Computed properties of CaAl2Po4 (I422)

This crystal was built from SrAl2Po4 (I422; itself a constructed crystal) by replacing Sr by Ca.

The geometry is from r2SCAN (VASP, 450 eV cutoff) under symmetry constraints. Single-point runs followed with the hybrid HSE06 (VASP). Values from PBEsol (VASP) follow a separate relaxation.

Computing times, on virtual CPUs of a shared Intel Xeon server
Method | k-points | One run
r2SCAN (VASP) | 7×7×7 | 3.4 min on 2 CPUs
PBEsol (VASP) | 7×7×7 | 3.7 min on 1 CPU
TASK (VASP) | 7×7×7 | 6.2 min on 2 CPUs
HSE06 (VASP) | 6×6×6 | 15 min on 16 CPUs
Hartree-Fock (VASP) | 3×3×3 | 13 min on 12 CPUs
One run is the wall time to compute the 7-atom cell from scratch, at fixed geometry with those k-points, plus any analysis of its bands, orbitals and charges, which differs between methods. HSE06 (VASP) takes its exact exchange from every second k-point along each axis. Semilocal runs correct the energies, forces and stresses of Hartree-Fock (VASP) for a coarse k-mesh, and a single run's time leaves them out.

Spin-orbit coupling splits the 6p bands of Po by 2 eV or more, so the gaps, masses and densities of states of a method without it are rough.

data_CaAl2Po4
_symmetry_space_group_name_H-M 'I422'
_symmetry_Int_Tables_number 97
_cell_length_a 8.398
_cell_length_b 8.398
_cell_length_c 6.882
_cell_angle_alpha 90
_cell_angle_beta 90
_cell_angle_gamma 90
loop_
_atom_site_label
_atom_site_fract_x
_atom_site_fract_y
_atom_site_fract_z
Al1 0 0.5 0
Ca1 0 0 0
Po1 0.3212 0.1788 0.25

Band gap (eV): r2SCAN gives 1.18, HSE06 gives 1.37, PBEsol gives 0.59
Formation energy (eV/atom): r2SCAN gives −0.652, PBEsol gives −0.488
Volume per atom (Å³): r2SCAN gives 34.67, PBEsol gives 32.71
Harmonic-mean electron mass (m_e): r2SCAN gives 0.256, PBEsol gives 0.218

In r2SCAN the gap is indirect; the valence edge is mainly Po p; the conduction edge is mainly Al s and Po p. Hartree-Fock typically makes a semiconductor's gap 5.9 eV too wide. Hartree-Fock in the program VASP disagrees on the band gap, giving 6.24 eV. TASK in the program VASP disagrees on the band gap, giving 2.14 eV.

At 0 K, the machine-learned potential PET-MAD-S 1.6 finds no imaginary vibration in a supercell of 56 atoms.